Relaxed point defects in TiO2 (Pbcn)

Each is one defect in a periodic cell, named by the atoms that it adds and removes. Nearby atoms may have rearranged, and its site needn't be the most stable one. Unless it was free, the lattice is the bulk crystal's, which may come from another functional.

One interstitial V atom (O64Ti32V, charge +3, atomic moments summing to 1.9 μB), loosely relaxed in r2SCAN:
97
Lattice="9.0906 -5.5134 0 9.0906 5.5134 0 0 -5.5134 9.7876" pbc="T T T"
O 5.77 -3.394 0.415
O 10.313 -3.383 0.416
O 1.053 -0.629 0.403
O 5.591 -0.618 0.361
O 10.118 -0.638 0.388
O 14.687 -0.635 0.399
O 5.771 2.137 0.408
O 10.333 2.132 0.39
Ti 9.105 -4.577 1.234
Ti 2.275 -1.792 1.225
Ti 6.83 -1.766 1.191
Ti 11.367 -1.767 1.221
Ti 4.536 0.941 1.204
Ti 9.107 0.959 1.198
Ti 13.624 0.962 1.244
Ti 15.901 -1.769 1.252
O 7.869 -3.378 2.033
O 12.417 -3.384 2.026
O 3.496 -0.628 2.039
O 8.042 -0.636 2.045
O 7.872 2.119 2.027
O 12.614 -0.639 2.052
O 17.138 -0.622 2.082
O 12.396 2.132 2.055
O 1.219 -2.097 2.847
O 5.768 -2.109 2.832
O 10.341 -2.101 2.836
O 14.886 -2.131 2.841
O 5.585 0.625 2.814
O 10.125 0.649 2.826
O 5.587 -4.87 2.859
O 10.112 -4.856 2.872
Ti 11.405 -3.698 3.602
Ti 6.789 -3.61 3.551
Ti 13.654 -0.972 3.643
Ti 6.843 1.748 3.6
Ti 11.303 1.838 3.633
Ti 9.07 -6.473 3.666
Ti 9.082 -0.966 3.656
Ti 4.507 -0.942 3.677
O 12.59 -4.873 4.487
O 3.313 -2.119 4.518
O 7.845 -2.109 4.494
O 12.441 -2.108 4.493
O 16.965 -2.133 4.494
O 8.056 0.629 4.495
O 12.54 0.628 4.465
O 8.003 -4.828 4.579
O 10.376 -3.342 5.247
O 5.611 -6.198 5.309
O 10.146 -6.124 5.292
O 5.772 -3.485 5.319
O 14.866 -3.475 5.253
O 1.225 -3.393 5.291
O 5.574 -0.67 5.278
O 10.137 -0.643 5.283
Ti 11.36 -7.316 6.139
V 6.822 -4.926 6.125
Ti 4.251 -4.559 6.089
Ti 9.385 -4.553 6.136
Ti 13.6 -4.598 6.134
Ti 15.903 -2.107 6.114
Ti 6.821 -1.758 6.115
Ti 11.37 -1.801 6.095
Ti 9.128 0.918 6.096
O 8.021 -6.198 6.919
O 12.591 -6.158 6.949
O 7.877 -3.473 6.919
O 12.414 -3.393 6.941
O 12.581 -0.61 6.941
O 16.951 -3.47 6.974
O 3.265 -3.346 6.983
O 8.064 -0.669 6.952
O 5.761 -7.646 7.74
O 10.287 -7.618 7.739
O 1.048 -4.871 7.742
O 14.674 -4.883 7.735
O 5.632 -4.825 7.655
O 5.793 -2.106 7.734
O 10.326 -2.119 7.713
O 10.189 -4.882 7.761
Ti 4.565 -6.472 8.568
Ti 9.078 -6.478 8.589
Ti 13.647 -6.476 8.577
Ti 15.887 -3.764 8.626
Ti 2.23 -3.697 8.624
Ti 11.423 -3.676 8.596
Ti 9.131 -0.942 8.554
Ti 6.851 -3.605 8.672
O 7.845 -7.639 9.387
O 12.389 -7.614 9.39
O 3.525 -4.854 9.359
O 8.052 -4.867 9.372
O 12.605 -4.863 9.405
O 17.146 -4.888 9.415
O 7.872 -2.106 9.399
O 12.418 -2.097 9.385

One interstitial V atom (O64Ti32V, charge +1, atomic moments summing to 1.8 μB), relaxed in r2SCAN:
97
Lattice="9.0906 -5.5134 0 9.0906 5.5134 0 0 -5.5134 9.7876" pbc="T T T"
O 5.771 -3.391 0.401
O 10.311 -3.379 0.405
O 1.052 -0.624 0.39
O 5.582 -0.625 0.38
O 10.121 -0.634 0.399
O 14.685 -0.63 0.387
O 5.769 2.14 0.408
O 10.327 2.132 0.391
Ti 9.083 -4.55 1.228
Ti 2.274 -1.785 1.218
Ti 6.828 -1.777 1.202
Ti 11.365 -1.775 1.216
Ti 15.898 -1.78 1.229
Ti 4.551 0.96 1.201
Ti 9.095 0.963 1.193
Ti 13.634 0.966 1.237
O 7.865 -3.371 2.024
O 12.414 -3.382 2.027
O 3.493 -0.625 2.041
O 8.041 -0.631 2.044
O 12.605 -0.633 2.03
O 17.143 -0.625 2.048
O 7.867 2.122 2.028
O 12.398 2.133 2.041
O 5.581 -4.855 2.845
O 10.119 -4.849 2.848
O 1.222 -2.092 2.833
O 5.764 -2.091 2.824
O 10.331 -2.092 2.832
O 14.879 -2.114 2.834
O 5.585 0.646 2.82
O 10.119 0.658 2.827
Ti 11.388 -3.692 3.62
Ti 6.796 -3.626 3.614
Ti 13.637 -0.953 3.639
Ti 6.832 1.783 3.617
Ti 11.313 1.839 3.632
Ti 9.07 -6.45 3.653
Ti 4.516 -0.94 3.658
Ti 9.084 -0.948 3.654
O 12.523 0.63 4.444
O 8.038 -4.856 4.514
O 12.59 -4.865 4.481
O 3.32 -2.114 4.501
O 7.849 -2.097 4.492
O 12.426 -2.103 4.485
O 16.965 -2.115 4.481
O 8.05 0.646 4.49
O 10.362 -3.355 5.242
O 5.581 -6.162 5.276
O 10.17 -6.151 5.277
O 1.227 -3.394 5.285
O 5.744 -3.426 5.298
O 14.862 -3.444 5.254
O 5.578 -0.647 5.272
O 10.126 -0.639 5.28
Ti 6.815 -7.513 6.108
Ti 11.38 -7.328 6.136
V 6.815 -4.886 6.108
Ti 4.304 -4.595 6.082
Ti 9.328 -4.6 6.131
Ti 13.615 -4.571 6.111
Ti 11.344 -1.814 6.088
Ti 6.819 -1.742 6.111
Ti 9.111 0.943 6.103
O 8.052 -6.164 6.94
O 12.599 -6.152 6.938
O 7.888 -3.426 6.917
O 12.409 -3.395 6.936
O 8.057 -0.647 6.945
O 12.558 -0.637 6.94
O 3.275 -3.353 6.982
O 16.953 -3.443 6.962
O 5.761 -7.629 7.737
O 10.297 -7.614 7.734
O 1.045 -4.862 7.734
O 5.595 -4.854 7.702
O 14.675 -4.869 7.725
O 5.785 -2.097 7.727
O 10.315 -2.114 7.719
O 10.199 -4.88 7.772
Ti 4.562 -6.451 8.564
Ti 9.086 -6.463 8.581
Ti 13.641 -6.46 8.564
Ti 2.243 -3.69 8.599
Ti 11.41 -3.674 8.586
Ti 15.892 -3.734 8.599
Ti 6.838 -3.629 8.602
Ti 9.119 -0.94 8.564
O 7.845 -7.629 9.381
O 12.395 -7.605 9.386
O 8.055 -4.856 9.374
O 12.608 -4.854 9.393
O 17.143 -4.868 9.396
O 3.513 -4.85 9.369
O 7.871 -2.093 9.392
O 12.412 -2.092 9.385

One interstitial V atom (O64Ti32V, charge -1), loosely relaxed in r2SCAN:
97
Lattice="9.0906 -5.5134 0 9.0906 5.5134 0 0 -5.5134 9.7876" pbc="T T T"
O 5.778 -3.411 0.407
O 10.311 -3.394 0.412
O 1.062 -0.635 0.392
O 5.591 -0.648 0.399
O 10.134 -0.642 0.422
O 14.689 -0.647 0.392
O 5.76 2.122 0.403
O 10.325 2.117 0.398
Ti 9.068 -4.568 1.237
Ti 2.276 -1.803 1.225
Ti 6.829 -1.82 1.228
Ti 11.364 -1.798 1.225
Ti 15.905 -1.821 1.218
Ti 4.568 0.947 1.201
Ti 9.089 0.947 1.198
Ti 13.644 0.946 1.24
O 7.876 -3.393 2.04
O 12.417 -3.396 2.034
O 8.042 -0.646 2.049
O 12.596 -0.643 2.019
O 17.14 -0.649 2.047
O 7.863 2.102 2.035
O 12.407 2.115 2.044
O 3.487 -0.636 2.053
O 5.572 -4.86 2.848
O 1.224 -2.106 2.843
O 5.755 -2.091 2.835
O 10.329 -2.099 2.847
O 14.883 -2.123 2.839
O 5.584 0.642 2.834
O 10.115 0.652 2.843
O 10.119 -4.86 2.861
Ti 11.385 -3.704 3.625
Ti 13.627 -0.962 3.637
Ti 6.819 1.796 3.642
Ti 11.319 1.834 3.635
Ti 9.076 -6.458 3.668
Ti 6.784 -3.649 3.661
Ti 4.516 -0.946 3.658
Ti 9.084 -0.946 3.665
O 12.526 0.629 4.446
O 8.04 -4.903 4.516
O 12.586 -4.869 4.486
O 3.319 -2.12 4.501
O 7.847 -2.101 4.496
O 12.411 -2.119 4.486
O 16.967 -2.129 4.471
O 8.049 0.642 4.495
O 5.583 -6.132 5.223
O 10.35 -3.376 5.249
O 10.172 -6.171 5.294
O 1.229 -3.404 5.294
O 5.74 -3.404 5.334
O 14.853 -3.433 5.264
O 10.126 -0.652 5.29
O 5.583 -0.642 5.275
Ti 6.822 -7.43 6.116
Ti 11.387 -7.344 6.145
V 6.818 -4.907 6.115
Ti 4.336 -4.612 6.088
Ti 9.299 -4.614 6.14
Ti 13.629 -4.567 6.109
Ti 11.343 -1.837 6.088
Ti 6.819 -1.74 6.115
Ti 9.102 0.946 6.114
O 12.604 -6.163 6.942
O 7.898 -3.405 6.896
O 12.412 -3.407 6.938
O 12.559 -0.661 6.938
O 8.057 -6.13 7.006
O 3.289 -3.372 6.984
O 16.971 -3.434 6.965
O 8.057 -0.643 6.954
O 10.315 -7.627 7.745
O 1.053 -4.868 7.74
O 5.598 -4.901 7.716
O 14.68 -4.872 7.732
O 5.79 -2.1 7.733
O 10.319 -2.12 7.729
O 5.764 -7.643 7.76
O 10.203 -4.879 7.783
Ti 4.564 -6.459 8.566
Ti 9.098 -6.469 8.595
Ti 13.643 -6.459 8.57
Ti 2.246 -3.699 8.605
Ti 11.408 -3.677 8.593
Ti 15.907 -3.719 8.58
Ti 6.851 -3.645 8.57
Ti 9.123 -0.943 8.574
O 7.848 -7.637 9.391
O 12.397 -7.61 9.385
O 3.517 -4.858 9.368
O 8.067 -4.858 9.382
O 12.615 -4.861 9.387
O 17.146 -4.87 9.395
O 7.884 -2.088 9.392
O 12.414 -2.104 9.389

One interstitial V atom (O64Ti32V, charge +5), loosely relaxed in r2SCAN:
97
Lattice="9.0906 -5.5134 0 9.0906 5.5134 0 0 -5.5134 9.7876" pbc="T T T"
O 5.596 -0.606 0.331
O 5.766 -3.376 0.421
O 10.307 -3.38 0.426
O 1.054 -0.624 0.407
O 10.121 -0.632 0.395
O 14.685 -0.622 0.401
O 5.769 2.146 0.407
O 10.336 2.139 0.384
Ti 2.277 -1.788 1.224
Ti 11.364 -1.794 1.223
Ti 6.832 -1.745 1.178
Ti 4.532 0.926 1.19
Ti 9.113 0.978 1.203
Ti 13.619 0.982 1.243
Ti 9.107 -4.594 1.251
Ti 15.897 -1.744 1.263
O 7.87 -3.369 2.034
O 12.424 -3.378 2.017
O 3.494 -0.621 2.033
O 8.041 -0.625 2.043
O 12.606 -0.63 2.048
O 7.875 2.139 2.02
O 17.132 -0.608 2.112
O 12.394 2.141 2.062
O 5.762 -2.108 2.832
O 10.349 -2.103 2.836
O 14.886 -2.124 2.846
O 5.581 0.613 2.799
O 10.125 0.65 2.825
O 5.583 -4.867 2.867
O 10.103 -4.857 2.897
O 1.22 -2.1 2.853
Ti 6.779 -3.567 3.52
Ti 11.418 -3.701 3.583
Ti 9.076 -0.973 3.643
Ti 13.623 -0.957 3.583
Ti 6.848 1.726 3.561
Ti 11.304 1.837 3.634
Ti 9.077 -6.497 3.672
Ti 4.491 -0.936 3.686
O 12.58 -4.883 4.491
O 3.309 -2.121 4.539
O 7.843 -2.12 4.5
O 12.474 -2.09 4.493
O 16.958 -2.142 4.514
O 8.056 0.624 4.494
O 12.558 0.636 4.477
O 7.96 -4.823 4.644
O 14.846 -3.5 5.229
O 10.402 -3.301 5.222
O 5.706 -6.149 5.333
O 10.097 -6.091 5.315
O 1.22 -3.382 5.296
O 5.567 -0.689 5.278
O 10.152 -0.638 5.271
O 5.797 -3.543 5.351
Ti 11.32 -7.294 6.14
V 6.817 -5.038 6.106
Ti 4.203 -4.47 6.102
Ti 9.438 -4.465 6.135
Ti 15.912 -2.303 6.116
Ti 6.821 -1.755 6.117
Ti 11.408 -1.785 6.092
Ti 9.168 0.874 6.074
Ti 13.566 -4.639 6.156
O 7.929 -6.139 6.901
O 7.839 -3.543 6.88
O 12.42 -3.384 6.936
O 12.627 -0.581 6.918
O 12.576 -6.148 6.959
O 16.979 -3.5 7.002
O 3.236 -3.299 7.006
O 8.071 -0.689 6.951
O 5.673 -4.825 7.588
O 5.775 -7.659 7.72
O 10.254 -7.604 7.737
O 1.06 -4.884 7.74
O 14.676 -4.889 7.737
O 5.791 -2.118 7.73
O 10.328 -2.127 7.689
O 10.174 -4.878 7.755
Ti 9.146 -0.942 8.544
Ti 4.566 -6.499 8.554
Ti 9.105 -6.472 8.644
Ti 13.65 -6.483 8.59
Ti 2.219 -3.703 8.643
Ti 11.428 -3.674 8.598
Ti 15.882 -3.79 8.667
Ti 6.854 -3.573 8.705
O 3.537 -4.857 9.335
O 7.844 -7.637 9.383
O 12.379 -7.614 9.393
O 8.057 -4.867 9.365
O 12.605 -4.861 9.409
O 17.15 -4.903 9.431
O 7.874 -2.109 9.395
O 12.418 -2.1 9.379

One interstitial V atom (O64Ti32V, atomic moments summing to 0.9 μB), loosely relaxed in r2SCAN:
97
Lattice="9.0906 -5.5134 0 9.0906 5.5134 0 0 -5.5134 9.7876" pbc="T T T"
O 5.771 -3.397 0.398
O 10.31 -3.378 0.405
O 1.053 -0.623 0.388
O 5.584 -0.629 0.384
O 10.122 -0.633 0.407
O 14.685 -0.635 0.389
O 5.773 2.135 0.407
O 10.327 2.13 0.394
Ti 9.075 -4.552 1.227
Ti 2.272 -1.784 1.217
Ti 6.825 -1.792 1.212
Ti 11.364 -1.777 1.217
Ti 15.901 -1.792 1.222
Ti 4.559 0.959 1.2
Ti 9.091 0.964 1.194
Ti 13.635 0.967 1.235
O 7.863 -3.378 2.024
O 12.416 -3.381 2.027
O 3.491 -0.625 2.041
O 8.04 -0.636 2.043
O 12.603 -0.632 2.024
O 17.142 -0.628 2.043
O 7.865 2.116 2.032
O 12.397 2.131 2.038
O 5.574 -4.855 2.841
O 10.118 -4.848 2.845
O 1.222 -2.09 2.831
O 5.753 -2.091 2.822
O 10.33 -2.092 2.834
O 14.88 -2.116 2.83
O 5.586 0.647 2.823
O 10.116 0.658 2.83
Ti 11.386 -3.695 3.62
Ti 6.787 -3.633 3.631
Ti 13.633 -0.958 3.639
Ti 6.824 1.793 3.633
Ti 11.307 1.844 3.631
Ti 9.066 -6.448 3.659
Ti 4.514 -0.939 3.657
Ti 9.082 -0.94 3.657
O 12.516 0.632 4.436
O 8.041 -4.867 4.52
O 12.584 -4.865 4.479
O 3.321 -2.115 4.501
O 7.848 -2.099 4.487
O 12.418 -2.107 4.485
O 16.971 -2.122 4.475
O 8.048 0.642 4.49
O 10.36 -3.361 5.242
O 10.17 -6.157 5.279
O 5.569 -6.138 5.25
O 1.226 -3.395 5.286
O 5.741 -3.409 5.313
O 14.853 -3.442 5.251
O 5.579 -0.642 5.269
O 10.125 -0.646 5.282
Ti 6.82 -7.474 6.11
Ti 11.382 -7.331 6.136
V 6.816 -4.888 6.108
Ti 4.306 -4.598 6.073
Ti 9.325 -4.603 6.14
Ti 13.624 -4.565 6.104
Ti 11.343 -1.82 6.087
Ti 6.819 -1.744 6.11
Ti 9.104 0.948 6.109
O 12.6 -6.157 6.936
O 7.892 -3.408 6.904
O 12.41 -3.396 6.934
O 8.057 -0.643 6.948
O 12.558 -0.643 6.937
O 8.066 -6.136 6.967
O 3.277 -3.358 6.981
O 16.966 -3.444 6.968
O 5.757 -7.635 7.742
O 10.304 -7.617 7.734
O 1.052 -4.864 7.736
O 5.591 -4.863 7.698
O 14.676 -4.872 7.726
O 5.786 -2.098 7.731
O 10.314 -2.115 7.719
O 10.206 -4.877 7.781
Ti 4.567 -6.45 8.559
Ti 9.089 -6.469 8.582
Ti 13.642 -6.452 8.561
Ti 2.244 -3.691 8.599
Ti 11.414 -3.669 8.586
Ti 15.9 -3.725 8.583
Ti 6.846 -3.633 8.583
Ti 9.12 -0.939 8.563
O 7.844 -7.631 9.387
O 12.396 -7.604 9.385
O 8.06 -4.855 9.378
O 12.609 -4.855 9.389
O 17.141 -4.867 9.394
O 3.515 -4.848 9.371
O 7.882 -2.092 9.396
O 12.412 -2.09 9.386

One interstitial V atom (O64Ti32V, charge +2, atomic moments summing to 2.8 μB), loosely relaxed in r2SCAN:
97
Lattice="9.0906 -5.5134 0 9.0906 5.5134 0 0 -5.5134 9.7876" pbc="T T T"
O 5.771 -3.399 0.411
O 10.31 -3.384 0.416
O 1.051 -0.631 0.398
O 5.588 -0.629 0.376
O 10.12 -0.636 0.398
O 14.688 -0.64 0.396
O 5.776 2.129 0.404
O 10.331 2.129 0.393
Ti 9.089 -4.569 1.236
Ti 2.275 -1.787 1.224
Ti 6.828 -1.784 1.211
Ti 11.365 -1.767 1.221
Ti 15.904 -1.787 1.234
Ti 4.55 0.946 1.203
Ti 9.101 0.957 1.194
Ti 13.63 0.961 1.248
O 7.864 -3.384 2.037
O 12.42 -3.384 2.026
O 3.497 -0.63 2.046
O 8.041 -0.64 2.049
O 12.609 -0.636 2.043
O 7.87 2.114 2.032
O 17.141 -0.631 2.068
O 12.397 2.13 2.052
O 1.224 -2.098 2.845
O 5.767 -2.108 2.836
O 10.338 -2.1 2.837
O 14.885 -2.129 2.837
O 5.587 0.632 2.822
O 10.121 0.65 2.831
O 5.584 -4.866 2.854
O 10.122 -4.857 2.857
Ti 11.407 -3.702 3.603
Ti 6.798 -3.636 3.604
Ti 13.652 -0.972 3.642
Ti 6.838 1.763 3.615
Ti 11.3 1.843 3.631
Ti 9.064 -6.459 3.668
Ti 4.515 -0.951 3.671
Ti 9.084 -0.961 3.657
O 8.045 -4.858 4.54
O 12.593 -4.87 4.488
O 3.317 -2.12 4.519
O 7.845 -2.111 4.497
O 12.434 -2.11 4.49
O 16.967 -2.128 4.489
O 8.054 0.632 4.497
O 12.53 0.629 4.461
O 10.375 -3.349 5.243
O 5.585 -6.181 5.281
O 10.163 -6.134 5.291
O 5.748 -3.461 5.318
O 14.868 -3.457 5.26
O 1.225 -3.395 5.293
O 5.579 -0.661 5.278
O 10.13 -0.645 5.286
Ti 6.821 -7.558 6.117
Ti 11.37 -7.321 6.145
V 6.818 -4.928 6.114
Ti 4.257 -4.567 6.087
Ti 9.381 -4.567 6.137
Ti 13.612 -4.584 6.125
Ti 6.819 -1.754 6.114
Ti 11.362 -1.806 6.092
Ti 9.118 0.928 6.104
O 8.052 -6.179 6.948
O 12.598 -6.157 6.947
O 7.89 -3.461 6.91
O 12.415 -3.395 6.94
O 12.568 -0.62 6.94
O 16.954 -3.458 6.971
O 3.267 -3.351 6.99
O 8.059 -0.663 6.952
O 5.764 -7.641 7.743
O 10.294 -7.621 7.743
O 1.045 -4.871 7.742
O 5.593 -4.858 7.689
O 14.676 -4.881 7.734
O 5.792 -2.111 7.732
O 10.321 -2.12 7.713
O 10.198 -4.881 7.765
Ti 4.573 -6.458 8.565
Ti 9.075 -6.48 8.587
Ti 13.645 -6.472 8.576
Ti 15.892 -3.752 8.614
Ti 2.228 -3.702 8.624
Ti 11.425 -3.671 8.599
Ti 6.838 -3.638 8.619
Ti 9.121 -0.951 8.562
O 7.846 -7.64 9.393
O 12.392 -7.613 9.391
O 3.516 -4.856 9.373
O 8.055 -4.864 9.377
O 12.608 -4.862 9.4
O 17.144 -4.884 9.408
O 7.87 -2.11 9.394
O 12.413 -2.098 9.387

One interstitial V atom (O64Ti32V, charge +4, atomic moments summing to 0.9 μB), loosely relaxed in r2SCAN:
97
Lattice="9.0906 -5.5134 0 9.0906 5.5134 0 0 -5.5134 9.7876" pbc="T T T"
O 5.592 -0.611 0.348
O 5.77 -3.388 0.419
O 10.314 -3.384 0.419
O 1.055 -0.627 0.406
O 10.113 -0.641 0.386
O 14.688 -0.631 0.398
O 5.768 2.142 0.407
O 10.335 2.132 0.387
Ti 9.114 -4.584 1.238
Ti 2.275 -1.796 1.224
Ti 6.831 -1.753 1.178
Ti 11.366 -1.771 1.22
Ti 4.526 0.933 1.201
Ti 9.108 0.962 1.196
Ti 13.624 0.966 1.248
Ti 15.899 -1.751 1.266
O 7.873 -3.372 2.033
O 12.416 -3.384 2.023
O 3.492 -0.624 2.035
O 8.039 -0.633 2.045
O 7.871 2.126 2.022
O 12.617 -0.641 2.056
O 17.137 -0.612 2.095
O 12.394 2.134 2.058
O 1.215 -2.099 2.847
O 5.762 -2.106 2.83
O 10.344 -2.102 2.838
O 14.886 -2.13 2.843
O 5.581 0.622 2.807
O 10.124 0.647 2.824
O 5.587 -4.87 2.864
O 10.104 -4.853 2.887
Ti 6.784 -3.574 3.522
Ti 11.409 -3.695 3.598
Ti 13.651 -0.968 3.632
Ti 6.846 1.737 3.585
Ti 11.296 1.839 3.63
Ti 9.071 -6.485 3.668
Ti 9.081 -0.968 3.651
Ti 4.495 -0.933 3.68
O 12.587 -4.875 4.49
O 3.307 -2.116 4.522
O 7.843 -2.116 4.499
O 12.454 -2.101 4.495
O 16.963 -2.139 4.498
O 8.056 0.623 4.495
O 12.538 0.628 4.465
O 7.954 -4.834 4.611
O 14.863 -3.484 5.247
O 10.383 -3.333 5.247
O 5.653 -6.183 5.324
O 10.123 -6.112 5.299
O 5.769 -3.509 5.328
O 1.22 -3.388 5.29
O 5.57 -0.677 5.277
O 10.141 -0.643 5.28
Ti 11.347 -7.308 6.137
V 6.818 -4.935 6.116
Ti 13.592 -4.609 6.145
Ti 4.224 -4.531 6.079
Ti 15.911 -2.177 6.117
Ti 11.382 -1.796 6.096
Ti 6.819 -1.75 6.114
Ti 9.14 0.905 6.086
Ti 9.415 -4.53 6.153
O 7.982 -6.182 6.908
O 7.868 -3.508 6.901
O 12.418 -3.389 6.942
O 12.604 -0.6 6.934
O 12.586 -6.156 6.951
O 16.959 -3.483 6.983
O 3.255 -3.333 6.983
O 8.067 -0.678 6.952
O 5.683 -4.835 7.621
O 5.767 -7.654 7.733
O 10.275 -7.613 7.737
O 1.052 -4.876 7.74
O 14.676 -4.889 7.736
O 5.793 -2.114 7.73
O 10.331 -2.119 7.709
O 10.193 -4.884 7.765
Ti 9.142 -0.934 8.549
Ti 4.566 -6.487 8.564
Ti 9.078 -6.475 8.599
Ti 13.648 -6.478 8.58
Ti 15.884 -3.776 8.642
Ti 2.227 -3.696 8.629
Ti 11.432 -3.676 8.602
Ti 6.854 -3.574 8.703
O 3.535 -4.854 9.343
O 7.845 -7.641 9.385
O 12.386 -7.615 9.389
O 8.053 -4.867 9.369
O 12.607 -4.866 9.409
O 17.15 -4.893 9.421
O 7.875 -2.105 9.398
O 12.421 -2.1 9.385

One interstitial V atom (O64Ti32V, charge +5), loosely relaxed in HSE06:
97
Lattice="9.0906 -5.5134 0 9.0906 5.5134 0 0 -5.5134 9.7876" pbc="T T T"
O 5.588 -0.619 0.334
O 5.775 -3.388 0.419
O 10.314 -3.395 0.428
O 1.047 -0.634 0.41
O 10.116 -0.64 0.398
O 14.681 -0.637 0.398
O 5.779 2.13 0.403
O 10.341 2.13 0.384
Ti 2.276 -1.781 1.221
Ti 11.363 -1.792 1.222
Ti 6.833 -1.736 1.179
Ti 4.532 0.928 1.189
Ti 9.113 0.99 1.205
Ti 13.619 0.989 1.238
Ti 9.104 -4.588 1.253
Ti 15.897 -1.738 1.263
O 7.86 -3.381 2.04
O 12.416 -3.394 2.016
O 3.499 -0.634 2.032
O 8.049 -0.636 2.045
O 12.612 -0.641 2.045
O 7.865 2.126 2.025
O 17.142 -0.621 2.109
O 12.39 2.131 2.057
O 5.769 -2.106 2.835
O 10.354 -2.096 2.836
O 14.888 -2.115 2.841
O 5.578 0.621 2.799
O 10.122 0.659 2.825
O 5.574 -4.856 2.859
O 10.098 -4.851 2.895
O 1.223 -2.097 2.854
Ti 6.773 -3.571 3.518
Ti 11.419 -3.711 3.581
Ti 9.078 -0.982 3.647
Ti 13.62 -0.961 3.572
Ti 6.847 1.716 3.563
Ti 11.305 1.829 3.629
Ti 9.076 -6.513 3.673
Ti 4.49 -0.946 3.688
O 12.59 -4.874 4.486
O 3.298 -2.105 4.535
O 7.839 -2.108 4.497
O 12.47 -2.073 4.49
O 16.957 -2.143 4.514
O 8.061 0.629 4.49
O 12.566 0.651 4.485
O 7.955 -4.819 4.652
O 14.853 -3.5 5.239
O 10.415 -3.307 5.231
O 5.723 -6.136 5.33
O 10.092 -6.095 5.319
O 1.227 -3.392 5.295
O 5.565 -0.693 5.28
O 10.148 -0.639 5.278
O 5.799 -3.551 5.353
Ti 11.319 -7.282 6.14
V 6.818 -5.041 6.107
Ti 4.207 -4.467 6.108
Ti 9.437 -4.464 6.131
Ti 15.911 -2.301 6.114
Ti 11.41 -1.769 6.092
Ti 6.819 -1.747 6.117
Ti 9.17 0.883 6.069
Ti 13.559 -4.631 6.161
O 7.913 -6.13 6.901
O 7.84 -3.551 6.878
O 12.414 -3.39 6.935
O 12.634 -0.582 6.915
O 12.581 -6.153 6.953
O 16.968 -3.499 6.992
O 3.224 -3.307 7
O 8.072 -0.693 6.95
O 5.681 -4.82 7.58
O 5.774 -7.657 7.718
O 10.257 -7.588 7.74
O 1.049 -4.874 7.744
O 10.167 -4.864 7.748
O 14.669 -4.884 7.739
O 5.798 -2.109 7.732
O 10.338 -2.108 7.694
Ti 9.146 -0.95 8.544
Ti 4.568 -6.511 8.555
Ti 13.651 -6.498 8.585
Ti 2.217 -3.713 8.649
Ti 11.43 -3.681 8.602
Ti 9.108 -6.474 8.657
Ti 15.881 -3.798 8.666
Ti 6.862 -3.578 8.708
O 3.539 -4.851 9.337
O 7.841 -7.626 9.388
O 12.374 -7.609 9.394
O 8.064 -4.856 9.372
O 12.61 -4.854 9.404
O 17.15 -4.893 9.432
O 7.867 -2.107 9.392
O 12.416 -2.095 9.375

One interstitial V atom (O64Ti32V, charge +4, atomic moments summing to 0.9 μB), loosely relaxed in HSE06:
97
Lattice="9.0906 -5.5134 0 9.0906 5.5134 0 0 -5.5134 9.7876" pbc="T T T"
O 5.585 -0.622 0.347
O 5.776 -3.401 0.42
O 10.32 -3.396 0.423
O 1.048 -0.635 0.408
O 10.107 -0.648 0.384
O 14.683 -0.644 0.399
O 5.777 2.129 0.407
O 10.341 2.124 0.387
Ti 9.113 -4.578 1.241
Ti 2.274 -1.787 1.222
Ti 11.365 -1.757 1.221
Ti 6.831 -1.743 1.178
Ti 4.525 0.936 1.201
Ti 9.108 0.972 1.194
Ti 13.622 0.972 1.249
Ti 15.899 -1.743 1.267
O 7.864 -3.383 2.036
O 12.411 -3.395 2.02
O 3.498 -0.636 2.034
O 8.046 -0.643 2.045
O 7.863 2.113 2.025
O 12.622 -0.648 2.06
O 17.144 -0.622 2.096
O 12.389 2.126 2.055
O 1.22 -2.095 2.848
O 5.77 -2.103 2.832
O 10.349 -2.094 2.838
O 14.888 -2.12 2.841
O 5.578 0.628 2.806
O 10.119 0.655 2.823
O 5.579 -4.857 2.859
O 10.1 -4.846 2.886
Ti 6.781 -3.579 3.516
Ti 11.413 -3.704 3.591
Ti 13.656 -0.972 3.636
Ti 6.846 1.727 3.585
Ti 11.293 1.832 3.624
Ti 9.07 -6.5 3.67
Ti 9.081 -0.979 3.653
Ti 4.496 -0.945 3.682
O 12.595 -4.867 4.484
O 3.299 -2.104 4.519
O 7.837 -2.105 4.497
O 12.449 -2.087 4.493
O 16.963 -2.14 4.496
O 8.062 0.63 4.491
O 12.544 0.643 4.475
O 7.949 -4.827 4.62
O 5.666 -6.185 5.324
O 10.121 -6.114 5.301
O 5.771 -3.519 5.328
O 14.872 -3.485 5.254
O 1.226 -3.398 5.291
O 10.396 -3.341 5.252
O 5.57 -0.681 5.278
O 10.136 -0.647 5.286
Ti 11.347 -7.295 6.137
V 6.82 -4.928 6.115
Ti 13.588 -4.6 6.144
Ti 4.217 -4.528 6.085
Ti 9.422 -4.527 6.146
Ti 15.91 -2.175 6.116
Ti 11.382 -1.782 6.095
Ti 6.819 -1.739 6.115
Ti 9.141 0.914 6.085
O 7.971 -6.186 6.907
O 12.593 -6.161 6.944
O 7.869 -3.518 6.901
O 12.413 -3.397 6.94
O 12.607 -0.6 6.931
O 16.948 -3.484 6.976
O 3.243 -3.341 6.978
O 8.068 -0.682 6.952
O 5.689 -4.829 7.609
O 5.765 -7.654 7.735
O 10.28 -7.602 7.738
O 1.043 -4.867 7.746
O 14.668 -4.883 7.738
O 5.801 -2.106 7.733
O 10.337 -2.105 7.71
O 10.186 -4.87 7.755
Ti 9.142 -0.944 8.548
Ti 4.569 -6.5 8.561
Ti 9.074 -6.485 8.595
Ti 13.65 -6.492 8.577
Ti 15.882 -3.785 8.645
Ti 2.225 -3.704 8.639
Ti 11.437 -3.682 8.606
Ti 6.858 -3.58 8.712
O 3.538 -4.847 9.345
O 7.84 -7.632 9.388
O 12.381 -7.607 9.392
O 8.06 -4.857 9.371
O 12.612 -4.859 9.406
O 17.151 -4.884 9.424
O 7.866 -2.103 9.397
O 12.417 -2.095 9.381
